Relaxed structures: R-3c Fe2O3(0001) on P3121 AlPO4(0001)

2 cells of Fe2O3(0001) on 2 of AlPO4(0001), with [1-210] along [2-1-10]; the film is strained by −2.0% and −2.0% in the plane and +1.3% along its normal. The learned potential PET-MAD placed the film on the substrate, for up to three pairs of terminations. DFT then relaxed up to 6 Å on each side of the interface, with the rest of the substrate held and the rest of the film rigid, and the same atoms of each slab alone.

The strained slab of R-3c Fe2O3(0001) alone (40 Fe and 60 O atoms), relaxed in r2SCAN+rVV10:
100
Lattice="-2.446 4.2365 0 -7.3379 -4.2365 0 0 0 34.56" pbc="T T F"
Fe -6.759 -2.942 6.417
Fe -4.313 1.295 6.417
O -5.851 -1.479 6.84
O -8.394 -0.225 6.837
O -3.502 -0.225 6.837
O -6.034 1.351 6.839
O -1.142 1.351 6.839
O -3.405 2.758 6.84
Fe -6.76 -0.116 7.785
Fe -1.869 -0.116 7.785
Fe -4.314 -1.528 8.169
Fe -1.868 2.708 8.168
O -7.537 -1.431 9.164
O -2.645 -1.431 9.164
O -5.231 -0.129 9.164
O -0.339 -0.129 9.164
O -7.515 1.21 9.154
O -2.623 1.21 9.154
Fe -6.758 -2.938 10.042
Fe -4.312 1.298 10.042
Fe -6.757 -0.117 10.632
Fe -1.865 -0.117 10.632
O -6.002 -1.666 11.48
O -8.448 0.038 11.518
O -3.556 0.038 11.518
O -5.824 1.303 11.498
O -0.932 1.303 11.498
O -3.556 2.57 11.48
Fe -4.311 -1.515 12.358
Fe -1.865 2.722 12.358
Fe -6.755 -2.938 12.952
Fe -4.309 1.298 12.952
O -5.063 -2.787 13.83
O -7.689 -1.52 13.811
O -2.797 -1.52 13.811
O -5.064 -0.253 13.793
O -2.618 1.45 13.83
O -2.618 3.983 13.793
Fe -6.755 -0.102 14.671
Fe -1.863 -0.102 14.671
Fe -4.311 -1.527 15.265
Fe -1.865 2.71 15.265
O -6.002 -1.375 16.143
O -8.27 -0.109 16.124
O -3.378 -0.109 16.124
O -6.002 1.158 16.106
O -1.11 1.158 16.106
O -3.556 2.862 16.143
Fe -6.757 -2.927 16.984
Fe -4.311 1.31 16.984
Fe -6.755 -0.114 17.578
Fe -1.863 -0.114 17.578
O -5.242 -2.932 18.436
O -7.51 -1.665 18.419
O -2.797 1.304 18.436
O -5.064 2.571 18.419
O -5.063 0.037 18.456
O -0.171 0.037 18.456
Fe -4.309 -1.514 19.297
Fe -1.863 2.722 19.297
Fe -6.757 -2.939 19.891
Fe -4.311 1.298 19.891
O -5.824 -1.521 20.749
O -8.448 -0.254 20.731
O -3.556 -0.254 20.731
O -3.378 2.715 20.749
O -6.002 1.45 20.769
O -1.11 1.45 20.769
Fe -6.757 -0.103 21.61
Fe -1.865 -0.102 21.61
Fe -4.309 -1.526 22.204
Fe -1.863 2.711 22.204
O -7.51 1.159 23.044
O -2.618 1.159 23.044
O -7.509 -1.375 23.082
O -2.618 -1.375 23.082
O -5.242 -0.108 23.062
O -0.351 -0.108 23.062
Fe -6.756 -2.925 23.921
Fe -4.31 1.312 23.921
Fe -6.755 -0.105 24.46
Fe -1.863 -0.105 24.46
O -5.986 -1.622 25.333
O -8.449 -0.005 25.345
O -3.557 -0.005 25.345
O -5.826 1.317 25.332
O -0.934 1.317 25.332
O -3.54 2.614 25.333
Fe -4.307 -1.515 26.35
Fe -1.861 2.722 26.35
Fe -6.752 -2.929 26.687
Fe -4.306 1.307 26.687
O -5.129 -2.79 27.618
O -7.681 -1.59 27.614
O -2.79 -1.59 27.614
O -5.004 -0.165 27.617
O -2.683 1.446 27.618
O -2.558 4.072 27.617
Fe -6.755 -0.103 27.795
Fe -1.863 -0.103 27.795
